Relaxed surfaces of ReGaGe (P4/nmm)

Miller indices refer to the conventional cell with roughly a = 3.3 Å, c = 8.2 Å. A slab's termination, or an adsorbate's site, needn't be the most stable one. Unless it was free, the lattice is the bulk crystal's, which may come from another functional.

A (110) slab (8 Ga, 8 Ge and 8 Re atoms), relaxed in RPBE:
24
Lattice="4.6742 0 0 0 8.2847 0 0 0 21.5313" pbc="T T F"
Ge 0 0.842 7.155
Ga 0 3.505 7.21
Ga 2.337 4.78 7.21
Ge 2.337 7.442 7.155
Re 2.337 1.996 7.41
Re 0 6.289 7.41
Ge 2.337 0.717 9.574
Re 0 1.984 9.638
Ga 2.337 3.462 9.6
Ga 0 4.822 9.6
Re 2.337 6.301 9.638
Ge 0 7.568 9.574
Re 2.337 1.984 11.893
Ga 0 3.462 11.931
Ga 2.337 4.822 11.931
Re 0 6.301 11.893
Ge 0 0.717 11.958
Ge 2.337 7.568 11.958
Re 0 1.996 14.121
Re 2.337 6.289 14.121
Ga 2.337 3.505 14.322
Ga 0 4.78 14.322
Ge 2.337 0.842 14.376
Ge 0 7.442 14.376

A (110) slab with H added as an adsorbate (16 Ga, 16 Ge, 1 H and 16 Re atoms), relaxed in RPBE with the first 24 atoms held:
49
Lattice="-9.3484 0 0 -4.6742 -8.2847 0 0 0 21.5313" pbc="T T F"
Ge -9.348 -7.442 5.905
Ge -4.674 -7.442 5.905
Ge -7.011 -0.842 5.905
Ge -2.337 -0.842 5.905
Ga -9.348 -4.78 5.96
Ga -4.674 -4.78 5.96
Ga -7.011 -3.505 5.96
Ga -2.337 -3.505 5.96
Re -11.686 -6.289 6.16
Re -7.011 -6.289 6.16
Re -9.348 -1.996 6.16
Re -4.674 -1.996 6.16
Ge -11.686 -7.568 8.324
Ge -7.011 -7.568 8.324
Ge -9.348 -0.717 8.324
Ge -4.674 -0.717 8.324
Re -9.348 -6.301 8.388
Re -4.674 -6.301 8.388
Ga -11.686 -4.822 8.35
Ga -7.011 -4.822 8.35
Ga -9.348 -3.462 8.35
Ga -4.674 -3.462 8.35
Re -7.011 -1.984 8.388
Re -2.337 -1.984 8.388
Re -11.686 -6.306 10.625
Re -7.011 -6.293 10.637
Ge -9.349 -7.568 10.712
Ge -4.673 -7.568 10.712
Ga -9.352 -4.822 10.685
Ga -4.671 -4.822 10.685
Ga -7.011 -3.464 10.68
Ga -2.337 -3.477 10.688
Re -9.371 -1.981 10.665
Re -4.652 -1.981 10.665
Ge -7.011 -0.725 10.697
Ge -2.337 -0.714 10.713
Re -9.354 -6.287 12.879
Re -4.669 -6.287 12.879
Re -7.012 -1.991 12.868
Re -2.338 -2.024 12.933
Ge -11.686 -7.447 13.109
Ge -7.011 -7.424 13.113
Ga -11.686 -4.78 13.083
Ga -7.012 -4.778 13.087
Ga -9.344 -3.507 13.09
Ga -4.679 -3.507 13.089
Ge -9.346 -0.855 13.135
Ge -4.678 -0.855 13.135
H -2.342 -2.013 14.627
